Relaxed surfaces of Sc6Sb5Se (C2/m)

Miller indices refer to the conventional cell with roughly a = 7.1 Å, b = 12.3 Å, c = 7.1 Å, beta = 109.5°. A slab's termination, or an adsorbate's site, needn't be the most stable one. Unless it was free, the lattice is the bulk crystal's, which may come from another functional.

A (131) slab (20 Sb, 24 Sc and 4 Se atoms), relaxed in r2SCAN+rVV10:
48
Lattice="9.1544 0 0 3.6623 11.0064 0 0 0 23.7005" pbc="T T F"
Sb 3.679 1.832 7.325
Sb 7.304 3.682 7.315
Sb 10.979 5.526 7.341
Sb 9.161 9.167 7.309
Sb 3.66 10.991 7.302
Se 5.494 7.338 7.549
Sc 0.921 2.758 7.641
Sc 6.406 0.918 7.729
Sc 4.57 4.621 7.677
Sc 8.196 6.437 7.685
Sc 2.786 8.239 7.678
Sc 6.41 10.061 7.666
Sc 9.1 0.022 10.304
Sc 3.713 1.819 10.305
Sc 7.329 3.632 10.319
Sc 5.491 7.341 10.326
Sc 9.149 9.214 10.306
Se 6.41 0.919 10.422
Sc 10.984 5.503 10.385
Sb 0.935 2.745 10.466
Sb 4.58 4.583 10.484
Sb 8.243 6.421 10.487
Sb 11.89 8.261 10.484
Sb 6.387 10.104 10.464
Sb 9.15 0.003 13.213
Sb 3.658 1.841 13.216
Sb 7.303 3.679 13.235
Sb 5.513 7.327 13.237
Sb 9.165 9.17 13.216
Sc 6.409 0.921 13.316
Se 10.982 5.505 13.278
Sc 10.063 2.793 13.381
Sc 4.524 4.605 13.395
Sc 8.292 6.402 13.397
Sc 2.751 8.217 13.394
Sc 6.409 10.089 13.375
Sc 3.668 1.803 16.024
Sc 1.832 5.506 15.972
Sc 5.49 7.369 16.035
Sc 9.114 9.191 16.022
Sc 3.704 10.993 16.015
Sc 7.317 3.666 16.06
Se 6.406 10.093 16.152
Sb 6.414 0.898 16.359
Sb 0.934 2.743 16.385
Sb 4.559 4.592 16.375
Sb 8.24 6.44 16.399
Sb 11.894 8.264 16.391

A (10-1) slab (20 Sb, 24 Sc and 4 Se atoms), relaxed in r2SCAN+rVV10:
48
Lattice="8.1929 0 0 0 12.2788 0 0 0 23.6739" pbc="T T F"
Sb 2.027 2.061 7.286
Sb 6.149 2.077 7.307
Sb 6.13 6.139 7.312
Sb 2.027 10.218 7.286
Sb 6.149 10.202 7.307
Se 2.044 6.139 7.547
Sc 4.107 0 7.604
Sc 8.166 0 7.704
Sc 0.018 4.125 7.666
Sc 4.06 4.118 7.672
Sc 0.018 8.154 7.666
Sc 4.06 8.161 7.672
Sc 1.998 2.012 10.288
Sc 6.173 2.011 10.288
Sc 2.065 6.139 10.331
Sc 1.998 10.267 10.288
Sc 6.173 10.267 10.288
Sb 4.083 0 10.425
Se 8.186 0 10.401
Sc 6.109 6.139 10.377
Sb 4.09 4.058 10.476
Sb 8.179 4.1 10.474
Sb 4.09 8.221 10.476
Sb 8.179 8.178 10.474
Sb 6.136 2.039 13.2
Sb 2.032 2.082 13.198
Sb 2.038 6.139 13.249
Sb 2.032 10.197 13.198
Sb 6.136 10.24 13.2
Sc 0.013 0 13.296
Sc 4.057 0 13.343
Se 6.129 6.139 13.273
Sc 4.123 4.128 13.386
Sc 8.141 4.128 13.386
Sc 4.123 8.151 13.386
Sc 8.141 8.151 13.386
Sc 2.062 2.022 16.002
Sc 6.104 2.014 16.008
Sc 6.149 6.139 15.97
Sc 2.062 10.257 16.002
Sc 6.104 10.264 16.008
Se 4.078 0 16.127
Sc 2.015 6.139 16.07
Sb 8.185 0 16.362
Sb 4.095 4.079 16.388
Sb 8.166 4.062 16.367
Sb 4.095 8.2 16.388
Sb 8.166 8.216 16.367
